Relaxed surfaces of LiTeAsO6 (P321)

Miller indices refer to the conventional cell with roughly a = 8.3 Å, c = 4.5 Å. A slab's termination, or an adsorbate's site, needn't be the most stable one. Unless it was free, the lattice is the bulk crystal's, which may come from another functional.

A (30-32) slab (21 As, 21 Li, 126 O and 21 Te atoms), relaxed in r2SCAN+rVV10:
189
Lattice="8.3392 0 0 0 19.8416 0 0 0 25.1429" pbc="T T F"
O 8.257 11.693 6.215
O 3.892 17.708 6.216
O 8.332 18.453 6.222
O 4.571 6.735 6.535
O 3.416 6.654 6.89
O 3.407 13.265 7.209
O 5.572 19.711 7.221
Te 5.122 11.713 7.309
O 5.781 13.577 7.465
Te 5.071 18.013 7.514
O 7.778 6.353 7.593
O 5.443 15.937 7.6
As 8.314 17.692 7.629
O 8.116 2.995 7.746
Te 6.32 4.341 7.711
Li 6.759 8.078 7.715
O 5.29 9.443 7.706
As 8.225 11.099 7.709
Li 6.793 1.148 7.807
As 4.311 14.603 7.793
O 0.301 15.961 7.776
O 2.736 2.711 7.889
O 8.321 9.342 7.933
Li 7.156 14.771 7.856
O 2.901 15.754 7.878
O 5.501 2.573 7.963
O 2.73 9.178 8.047
O 6.781 11.52 8.54
O 6.866 17.793 8.562
O 4.496 4.632 8.682
O 1.32 17.955 8.771
O 1.306 4.985 8.95
O 1.166 11.275 8.879
O 4.128 11.323 8.893
Te 1.198 3.054 9.016
As 4.113 2.92 9.12
As 4.218 9.434 9.072
O 4.034 18.101 9.141
As 8.27 6.167 9.23
Li 3.142 6.045 9.316
Te 1.666 16.069 9.255
Li 2.571 19.646 9.263
O 1.085 1.086 9.359
O 7.008 4.835 9.407
O 1.303 7.395 9.41
Te 1.341 9.292 9.373
Li 2.633 12.592 9.41
O 4.4 7.66 9.51
O 4.216 14.273 9.521
O 4.09 1.065 9.571
O 7.053 7.525 9.634
O 1.323 14.215 9.626
O 6.892 0.794 9.722
O 7.019 14.285 9.737
O 2.729 3.232 10.268
O 5.495 9.643 10.44
O 2.868 9.621 10.451
O 0.033 2.906 10.589
O 5.31 2.924 10.575
O 0.248 16.195 10.583
O 0.029 9.715 10.745
Li 6.747 11.228 10.712
O 2.877 16.408 10.705
O 5.491 16.466 10.658
As 8.309 1.104 10.811
Te 5.737 7.802 10.942
Te 5.5 14.548 10.907
As 4.161 17.705 10.938
Te 5.406 1.043 10.97
As 0.043 14.418 10.978
Li 7.196 17.674 11.016
Li 6.782 4.194 11.135
O 0.028 5.851 11.086
O 5.396 12.621 11.175
O 5.456 18.944 11.162
O 2.842 18.952 11.171
O 0.187 19.155 11.166
O 2.853 5.917 11.339
O 5.478 5.931 11.349
O 0.015 12.595 11.252
O 2.762 12.325 11.406
O 1.316 1.252 12.102
O 6.963 1.26 12.101
O 6.988 14.743 12.116
Li 2.645 2.891 12.247
O 4.372 7.871 12.329
O 1.323 8.091 12.302
O 1.251 14.422 12.302
O 4.19 14.434 12.286
O 4.137 1.348 12.419
Te 1.298 6.161 12.441
O 7.043 8.068 12.379
As 4.174 12.571 12.521
As 4.174 6.083 12.622
As -0.001 9.327 12.571
Li 3.049 9.327 12.571
Te 1.543 19.248 12.571
Te 1.298 12.493 12.702
O 4.137 17.307 12.724
O 1.251 4.232 12.841
O 1.323 10.564 12.841
O 7.043 10.586 12.763
O 4.372 10.783 12.814
O 4.19 4.22 12.857
Li 2.645 15.763 12.895
O 6.988 3.911 13.027
O 1.316 17.403 13.041
O 6.963 17.395 13.042
O 2.762 6.329 13.736
O 2.853 12.737 13.804
O 5.478 12.723 13.794
O 0.015 6.06 13.891
O 5.396 6.033 13.968
Li 6.782 14.46 14.008
O 0.187 19.341 13.977
O 2.842 19.543 13.972
O 5.456 19.552 13.981
Li 7.196 0.98 14.127
O 0.028 12.803 14.057
As 4.161 0.95 14.205
Te 5.5 4.106 14.236
As 0.043 4.237 14.165
Te 5.737 10.853 14.201
Te 5.406 17.612 14.173
As 8.309 17.55 14.332
O 2.877 2.246 14.437
Li 6.747 7.426 14.431
O 0.029 8.94 14.398
O 5.491 2.188 14.485
O 0.248 2.459 14.56
O 0.033 15.748 14.554
O 5.31 15.731 14.568
O 2.868 9.034 14.691
O 5.495 9.012 14.703
O 2.729 15.423 14.875
O 7.019 4.369 15.406
O 6.892 17.86 15.421
O 1.323 4.44 15.517
O 7.053 11.13 15.509
O 4.216 4.381 15.622
O 4.4 10.995 15.633
O 4.09 17.59 15.572
Li 2.633 6.063 15.733
O 1.303 11.259 15.733
O 7.008 13.819 15.736
Te 1.341 9.362 15.77
Li 3.142 12.609 15.827
O 1.085 17.568 15.784
Te 1.666 2.586 15.888
As 8.27 12.487 15.913
Li 2.571 18.85 15.88
O 4.034 0.553 16.002
As 4.113 15.735 16.023
As 4.218 9.22 16.071
Te 1.198 15.601 16.127
O 4.128 7.331 16.25
O 1.306 13.67 16.193
O 1.166 7.379 16.264
O 1.32 0.699 16.372
O 4.496 14.022 16.461
O 6.866 0.861 16.581
O 6.781 7.134 16.603
O 2.73 9.477 17.096
O 8.321 9.312 17.21
O 5.501 16.082 17.18
O 2.901 2.901 17.265
Li 7.156 3.884 17.287
O 2.736 15.943 17.254
Li 6.793 17.506 17.336
O 0.301 2.693 17.367
As 4.311 4.052 17.35
As 8.225 7.555 17.434
O 5.29 9.211 17.437
Li 6.759 10.576 17.428
Te 6.32 14.313 17.432
O 8.116 15.659 17.397
As 8.314 0.963 17.514
O 5.443 2.718 17.543
Te 5.071 0.642 17.629
O 7.778 12.302 17.55
O 5.781 5.078 17.678
Te 5.122 6.942 17.834
O 3.407 5.39 17.934
O 5.572 18.785 17.922
O 3.416 12.001 18.253
O 4.571 11.919 18.608
O 8.332 0.201 18.921
O 3.892 0.946 18.927
O 8.257 6.961 18.927

A (30-32) slab (33 As, 33 Li, 198 O and 33 Te atoms), relaxed in r2SCAN+rVV10 with the first 105 atoms held:
297
Lattice="8.3392 0 0 0 19.8416 0 0 0 31.7449" pbc="T T F"
As 4.17 6.075 12.629
Te 1.288 12.506 12.692
Li 2.636 15.76 12.742
O 4.148 17.316 12.71
O 1.202 4.229 12.804
O 1.311 10.576 12.83
O 7.05 10.603 12.804
O 4.386 10.807 12.838
O 4.168 4.234 12.919
O 1.333 17.388 12.988
O 7.008 17.39 12.986
O 6.921 3.956 13.061
O 2.751 6.332 13.732
O 2.838 12.739 13.808
O 5.503 12.742 13.805
O 8.337 6.054 13.875
O 5.371 6.059 13.99
O 0.217 19.323 13.955
O 2.88 19.526 13.99
O 5.481 19.554 13.964
O 8.317 12.814 14.083
Li 6.806 14.369 14.052
Te 5.458 17.624 14.101
As 4.17 0.961 14.222
Li 7.236 0.961 14.222
As 0 4.213 14.164
Te 5.762 10.882 14.222
Te 5.458 4.14 14.342
As 0 17.55 14.28
Li 6.806 7.394 14.392
O 8.317 8.95 14.361
O 2.88 2.237 14.454
O 5.481 2.209 14.48
O 0.217 2.441 14.489
O 5.371 15.705 14.454
O 2.838 9.024 14.636
O 5.503 9.022 14.639
O 8.337 15.709 14.569
O 2.751 15.431 14.712
O 6.921 17.807 15.383
O 1.333 4.375 15.456
O 7.008 4.373 15.458
O 4.168 17.53 15.525
O 4.386 10.956 15.606
O 1.311 11.188 15.614
O 7.05 11.16 15.64
O 1.202 17.534 15.64
O 4.148 4.447 15.733
Li 2.636 6.003 15.702
Te 1.288 9.257 15.752
As 4.17 15.689 15.815
Te 1.593 2.515 15.872
As 4.17 9.184 15.93
As 0 12.436 15.872
Li 3.067 12.436 15.872
O 4.148 0.583 16.011
Te 1.288 15.615 15.993
Li 2.636 18.869 16.043
O 1.202 7.338 16.105
O 1.311 13.685 16.131
O 7.05 13.712 16.105
O 4.386 13.916 16.139
O 4.168 7.343 16.22
O 1.333 0.655 16.289
O 7.008 0.658 16.287
O 6.921 7.065 16.362
O 2.751 9.441 17.033
O 2.838 15.848 17.109
O 5.503 15.851 17.106
O 8.337 9.163 17.176
O 0.217 2.59 17.256
O 2.88 2.794 17.291
O 5.481 2.821 17.265
O 5.371 9.168 17.291
Te 5.458 0.891 17.402
O 8.317 15.923 17.384
Li 6.806 17.479 17.353
As 4.17 4.07 17.523
Li 7.236 4.07 17.523
As 0 7.322 17.465
Te 5.762 13.991 17.523
As 0 0.817 17.581
Te 5.458 7.249 17.643
Li 6.806 10.503 17.693
O 8.317 12.059 17.662
O 2.88 5.346 17.755
O 5.481 5.318 17.781
O 0.217 5.55 17.79
O 5.371 18.814 17.755
O 2.838 12.133 17.937
O 5.503 12.131 17.94
O 8.337 18.818 17.87
O 2.751 18.54 18.013
O 6.921 1.075 18.684
O 4.168 0.797 18.826
O 1.333 7.485 18.757
O 7.008 7.482 18.759
O 1.202 0.801 18.941
O 4.386 14.065 18.907
O 1.311 14.297 18.915
O 7.05 14.269 18.941
O 4.148 7.556 19.034
Li 2.636 9.112 19.003
Te 1.288 12.366 19.053
As 4.17 18.798 19.116
O 8.245 11.711 6.22
O 3.901 17.706 6.205
O 8.331 18.417 6.2
O 4.654 6.73 6.525
O 3.484 6.668 6.832
O 3.397 13.269 7.208
O 5.59 19.708 7.21
Te 5.118 11.701 7.308
O 5.776 13.572 7.462
Te 5.08 18.013 7.501
O 7.776 6.347 7.596
O 5.445 15.934 7.595
As 8.318 17.68 7.618
Te 6.324 4.338 7.716
Li 6.75 8.071 7.708
O 5.28 9.456 7.704
As 8.218 11.107 7.71
Li 6.798 1.155 7.826
O 8.121 2.996 7.752
As 4.313 14.599 7.786
Li 7.154 14.762 7.844
O 0.302 15.949 7.778
O 2.741 2.711 7.899
O 8.312 9.351 7.927
O 2.904 15.756 7.877
O 5.504 2.571 7.973
O 2.72 9.19 8.045
O 6.774 11.522 8.544
O 6.875 17.791 8.557
O 4.497 4.633 8.683
O 1.323 17.95 8.76
O 1.155 11.283 8.882
O 4.121 11.329 8.893
Te 1.203 3.057 9.026
O 1.306 4.989 8.957
As 4.117 2.922 9.132
As 4.205 9.437 9.072
O 4.041 18.1 9.127
As 8.263 6.165 9.237
Li 3.135 6.029 9.337
Te 1.669 16.068 9.25
Li 2.584 19.67 9.263
O 1.093 1.09 9.364
O 7.007 4.83 9.414
O 1.294 7.404 9.403
Te 1.329 9.294 9.369
Li 2.631 12.59 9.396
O 4.383 7.662 9.499
O 4.216 14.27 9.519
O 4.106 1.068 9.582
O 7.034 7.527 9.622
O 1.322 14.215 9.638
O 6.902 0.797 9.734
O 7.014 14.285 9.735
O 2.734 3.235 10.277
O 5.475 9.642 10.44
O 2.854 9.629 10.45
O 0.037 2.907 10.596
O 5.313 2.935 10.586
O 0.248 16.199 10.579
O 0.012 9.728 10.741
Li 6.726 11.216 10.695
O 2.886 16.41 10.696
O 5.497 16.463 10.65
As 8.322 1.107 10.823
Te 5.72 7.795 10.934
Te 5.494 14.549 10.906
As 4.178 17.717 10.918
Te 5.422 1.057 10.987
As 0.028 14.428 10.972
Li 7.218 17.713 10.96
O 0.014 5.876 11.078
O 5.475 18.942 11.148
Li 6.765 4.214 11.167
O 5.394 12.622 11.184
O 2.862 18.953 11.157
O 0.219 19.162 11.166
O 2.847 5.911 11.34
O 0 12.602 11.261
O 5.469 5.926 11.352
O 2.756 12.336 11.406
O 1.347 1.254 12.103
O 6.981 1.26 12.115
O 6.98 14.737 12.122
Li 2.644 2.913 12.29
O 4.359 7.869 12.317
O 1.313 8.091 12.293
O 1.227 14.429 12.315
O 4.178 14.431 12.283
O 4.144 1.335 12.421
Te 1.288 6.144 12.446
O 7.024 8.085 12.358
Li 3.048 9.331 12.539
As 4.168 12.572 12.524
As 8.334 9.316 12.558
Te 1.584 19.256 12.573
Te 1.584 5.617 19.172
As 4.168 12.3 19.221
Li 3.048 15.542 19.206
As 8.334 15.557 19.187
O 4.144 3.696 19.323
Te 1.288 18.728 19.299
O 1.227 10.444 19.43
O 7.024 16.788 19.387
O 4.359 17.004 19.428
Li 2.644 2.118 19.454
O 4.178 10.442 19.462
O 1.313 16.782 19.452
O 1.347 3.777 19.642
O 6.981 3.771 19.63
O 6.98 10.135 19.623
O 2.756 12.536 20.339
O 5.469 18.946 20.393
O 2.847 18.961 20.405
O 0 12.271 20.484
Li 6.765 0.817 20.578
O 0.219 5.711 20.579
O 2.862 5.919 20.588
O 5.475 5.931 20.597
O 5.394 12.25 20.561
O 0.014 18.996 20.667
Te 5.422 3.974 20.758
As 4.178 7.155 20.827
Li 7.218 7.16 20.784
Te 5.494 10.324 20.839
As 0.028 10.444 20.773
Te 5.72 17.078 20.811
As 8.322 3.924 20.922
O 2.886 8.463 21.049
O 0.012 15.144 21.004
O 0.037 2.124 21.149
O 5.497 8.41 21.095
Li 6.726 13.657 21.05
O 5.313 2.096 21.159
O 0.248 8.674 21.166
O 2.854 15.243 21.295
O 5.475 15.23 21.305
O 2.734 1.795 21.468
O 6.902 4.234 22.011
O 7.014 10.587 22.01
O 1.322 10.658 22.107
O 7.034 17.345 22.123
O 4.106 3.963 22.163
O 4.216 10.602 22.226
O 4.383 17.21 22.246
O 7.007 0.201 22.331
Li 2.631 12.282 22.349
O 1.294 17.469 22.342
O 1.093 3.941 22.381
Te 1.329 15.578 22.375
Li 3.135 18.844 22.408
Li 2.584 5.202 22.482
Te 1.669 8.805 22.494
As 8.263 18.708 22.508
As 4.117 2.108 22.613
O 4.041 6.772 22.618
Te 1.203 1.974 22.719
As 4.205 15.435 22.673
O 1.306 0.042 22.788
O 4.121 13.543 22.852
O 1.155 13.589 22.863
O 1.323 6.922 22.985
O 4.497 0.397 23.062
O 6.875 7.081 23.188
O 6.774 13.35 23.201
O 2.72 15.683 23.7
O 2.741 2.32 23.846
O 5.504 2.459 23.772
O 8.312 15.522 23.818
Li 6.798 3.876 23.919
O 2.904 9.117 23.868
Li 7.154 10.11 23.901
Te 6.324 0.693 24.029
O 8.121 2.035 23.992
O 0.302 8.924 23.967
As 4.313 10.274 23.959
As 8.218 13.765 24.035
O 5.28 15.416 24.041
Li 6.75 16.801 24.037
As 8.318 7.193 24.127
O 5.445 8.938 24.15
O 7.776 18.525 24.149
Te 5.08 6.86 24.244
O 5.776 11.3 24.283
Te 5.118 13.172 24.437
O 5.59 5.164 24.535
O 3.397 11.603 24.537
O 3.484 18.205 24.913
O 4.654 18.143 25.219
O 8.331 6.455 25.545
O 3.901 7.166 25.54
O 8.245 13.161 25.525
